Relaxed structures: P63/mmc MnBi(10-11) on Cmcm ZrSi2(021)

2 cells of MnBi(10-11) on 2 of ZrSi2(021), with [11-2-3] along [100]; the film is strained by +4.4% and −3.5% in the plane and −0.5% along its normal. The learned potential PET-MAD placed the film on the substrate, for up to three pairs of terminations. DFT then relaxed up to 6 Å on each side of the interface, with the rest of the substrate held and the rest of the film rigid, and the same atoms of each slab alone.

The interface (16 Bi, 16 Mn, 32 Si and 16 Zr atoms), relaxed in r2SCAN+rVV10:
80
Lattice="-7.3641 0 0 1.841 -8.2624 0 0 0 38.4" pbc="T T F"
Si -3.679 -3.337 6.984
Si 0.003 -3.337 6.984
Si -3.679 -7.183 7.457
Si 0.003 -7.183 7.457
Zr -5.521 -1.564 8.059
Zr -1.839 -1.564 8.059
Zr -5.524 -5.125 8.219
Zr -1.842 -5.125 8.219
Si -5.52 -7.873 8.925
Si -1.838 -7.873 8.925
Si -3.681 -3.14 9.307
Si 0.001 -3.14 9.307
Si -3.683 -5.346 10.234
Si -0.001 -5.346 10.234
Si -5.523 -0.494 10.66
Si -1.841 -0.494 10.66
Zr -5.523 -3.209 11.322
Zr -1.841 -3.209 11.322
Zr -5.524 -6.826 11.586
Zr -1.842 -6.826 11.586
Si -3.682 -1.289 12.257
Si 0 -1.289 12.257
Si -3.682 -4.729 12.599
Si 0 -4.729 12.599
Si -3.682 -6.922 13.558
Si 0 -6.922 13.558
Si -5.523 -2.1 13.9
Si -1.841 -2.1 13.9
Zr -5.536 -4.851 14.586
Zr -1.854 -4.842 14.604
Zr -0.024 -0.172 14.849
Zr -3.693 -0.173 14.853
Si -3.698 -2.921 15.528
Si -0.022 -2.906 15.514
Si -3.688 -6.362 15.917
Si -0.045 -6.345 15.904
Si -5.548 -0.288 16.839
Si -1.879 -0.248 16.877
Si -5.568 -3.781 17.222
Si -1.861 -3.795 17.309
Zr -5.573 -6.556 17.849
Zr -1.885 -6.555 17.999
Zr -0.065 -1.809 18.043
Zr -3.686 -1.808 18.066
Si -3.783 -4.565 18.741
Si -0.03 -4.503 18.828
Si -0.003 -8.233 19.228
Si -5.537 -0.164 19.207
Mn -5.458 -3.118 20.006
Mn -4.252 -6.44 20.369
Bi -2.991 -2.006 21.24
Bi -1.804 -6.016 21.359
Mn -0.551 -3.438 21.381
Mn 0.376 -7.66 21.661
Bi -6.525 -0.893 21.929
Bi -5.684 -5.016 22.143
Mn -3.093 -4.241 23.225
Mn -4.02 -0.148 23.209
Bi -0.648 -3.42 24.503
Bi 0.265 -7.594 24.551
Mn -6.579 -0.848 24.842
Mn -5.665 -4.972 24.911
Bi -3.291 -6.502 25.072
Bi -4.217 -2.373 25.084
Mn -0.841 -5.685 26.401
Mn -1.761 -1.554 26.401
Bi -5.684 -4.931 27.708
Bi -6.604 -0.8 27.708
Mn -3.338 -6.433 27.969
Mn -4.259 -2.301 27.969
Bi -0.993 -7.934 28.23
Bi -1.914 -3.803 28.23
Mn 1.528 -7.18 29.537
Mn 0.607 -3.049 29.537
Bi -3.315 -6.426 30.844
Bi -4.236 -2.295 30.844
Mn -0.97 -7.927 31.105
Mn -1.891 -3.796 31.105
Bi 0.455 -5.298 31.367
Bi -0.466 -1.167 31.367

The strained slab of P63/mmc MnBi(10-11) alone (16 Bi and 16 Mn atoms), relaxed in r2SCAN+rVV10:
32
Lattice="-7.3641 0 0 1.841 -8.2624 0 0 0 25.6" pbc="T T F"
Mn -4.485 -7.056 7.382
Mn -5.406 -2.925 7.382
Bi -2.064 -6.159 8.258
Bi -2.984 -2.028 8.258
Mn 0.138 -7.754 8.812
Mn -0.782 -3.623 8.812
Bi -5.808 -5.188 8.954
Bi -6.729 -1.057 8.954
Mn -3.268 -4.326 10.211
Mn -4.188 -0.195 10.211
Bi 0.148 -7.707 11.656
Bi -0.772 -3.576 11.656
Mn -5.764 -5.082 11.867
Mn -6.685 -0.951 11.867
Bi -3.407 -6.592 12.132
Bi -4.328 -2.461 12.132
Mn -0.903 -5.821 13.453
Mn -1.824 -1.69 13.453
Bi -5.746 -5.067 14.76
Bi -6.667 -0.936 14.76
Mn -3.401 -6.568 15.022
Mn -4.322 -2.437 15.022
Bi -1.056 -8.07 15.283
Bi -1.976 -3.939 15.283
Mn 1.465 -7.316 16.59
Mn 0.545 -3.185 16.59
Bi -3.378 -6.561 17.896
Bi -4.298 -2.43 17.896
Mn -1.033 -8.063 18.158
Mn -1.953 -3.932 18.158
Bi 0.392 -5.434 18.419
Bi -0.529 -1.302 18.419

The interface (16 Bi, 16 Mn, 32 Si and 16 Zr atoms), relaxed in r2SCAN+rVV10:
80
Lattice="-7.3641 0 0 1.841 -8.2624 0 0 0 38.4" pbc="T T F"
Si -3.679 -3.337 6.588
Si 0.003 -3.337 6.588
Si -3.679 -7.183 7.062
Si 0.003 -7.183 7.062
Zr -5.521 -1.564 7.664
Zr -1.839 -1.564 7.664
Zr -5.524 -5.125 7.823
Zr -1.842 -5.125 7.823
Si -5.52 -7.873 8.529
Si -1.838 -7.873 8.529
Si -3.681 -3.14 8.912
Si 0.001 -3.14 8.912
Si -3.683 -5.346 9.838
Si -0.001 -5.346 9.838
Si -5.523 -0.494 10.264
Si -1.841 -0.494 10.264
Zr -5.523 -3.209 10.926
Zr -1.841 -3.209 10.926
Zr -5.524 -6.826 11.191
Zr -1.842 -6.826 11.191
Si -3.682 -1.289 11.861
Si 0 -1.289 11.861
Si -3.682 -4.729 12.204
Si 0 -4.729 12.204
Si -3.682 -6.922 13.162
Si 0 -6.922 13.162
Si -5.523 -2.1 13.504
Si -1.841 -2.1 13.504
Zr -5.521 -4.837 14.207
Zr -1.837 -4.836 14.206
Zr 0 -0.179 14.45
Zr -3.687 -0.183 14.466
Si -3.687 -2.909 15.154
Si -0.001 -2.902 15.152
Si -3.682 -6.367 15.508
Si 0.006 -6.369 15.49
Si -5.531 -0.323 16.445
Si -1.836 -0.305 16.439
Si -1.817 -3.714 16.834
Si -5.526 -3.756 16.875
Zr -5.511 -6.529 17.492
Zr -1.819 -6.498 17.483
Zr -3.691 -1.816 17.735
Zr -0.026 -1.777 17.759
Si -3.673 -4.519 18.327
Si -0.025 -4.534 18.305
Si -0.083 -8.182 18.744
Si -3.624 -8.037 18.758
Bi -5.174 -5.655 20.557
Bi -6.002 -1.677 20.596
Mn -0.199 -4.153 20.74
Bi -2.52 -2.657 20.815
Bi -1.49 -6.664 20.939
Mn -0.967 -0.088 20.912
Mn -3.91 -7.562 22.314
Mn -4.831 -3.498 22.409
Bi 0.019 -4.259 23.609
Bi -0.877 -0.137 23.681
Mn -2.335 -2.738 23.839
Mn -1.396 -6.887 23.876
Bi -3.74 -5.371 24.221
Bi -4.668 -1.211 24.214
Mn 1.121 -6.165 25.5
Mn 0.2 -2.034 25.5
Bi -1.4 -6.92 26.806
Bi -2.321 -2.788 26.806
Mn -3.746 -5.418 27.068
Mn -4.666 -1.287 27.068
Bi -5.17 -8.048 27.329
Bi -6.091 -3.916 27.329
Mn -1.248 -4.671 28.636
Mn -2.168 -0.539 28.636
Bi -3.769 -5.425 29.943
Bi -4.689 -1.294 29.943
Mn -5.193 -8.055 30.204
Mn -6.114 -3.923 30.204
Bi -0.175 -6.553 30.465
Bi -1.095 -2.422 30.465
Mn -2.696 -7.307 31.772
Mn -3.616 -3.176 31.772

The strained slab of P63/mmc MnBi(10-11) alone (16 Bi and 16 Mn atoms), relaxed in r2SCAN+rVV10:
32
Lattice="-7.3641 0 0 1.841 -8.2624 0 0 0 25.6" pbc="T T F"
Bi -5.231 -5.799 7.149
Bi -6.151 -1.668 7.149
Mn -0.159 -4.212 7.587
Mn -1.08 -0.081 7.587
Bi -1.497 -6.727 7.651
Bi -2.417 -2.596 7.651
Mn -3.987 -7.614 8.912
Mn -4.908 -3.483 8.912
Bi -0.035 -4.267 10.376
Bi -0.955 -0.136 10.376
Mn -1.472 -6.866 10.499
Mn -2.393 -2.735 10.499
Bi -3.837 -5.346 10.818
Bi -4.758 -1.214 10.818
Mn 1.042 -6.144 12.147
Mn 0.121 -2.013 12.147
Bi -1.479 -6.898 13.453
Bi -2.4 -2.767 13.453
Mn -3.825 -5.397 13.715
Mn -4.745 -1.265 13.715
Bi -5.249 -8.026 13.976
Bi -6.17 -3.895 13.976
Mn -1.327 -4.649 15.283
Mn -2.247 -0.518 15.283
Bi -3.848 -5.404 16.59
Bi -4.768 -1.272 16.59
Mn -5.272 -8.033 16.851
Mn -6.193 -3.902 16.851
Bi -0.253 -6.532 17.112
Bi -1.174 -2.4 17.112
Mn -2.774 -7.286 18.419
Mn -3.695 -3.155 18.419
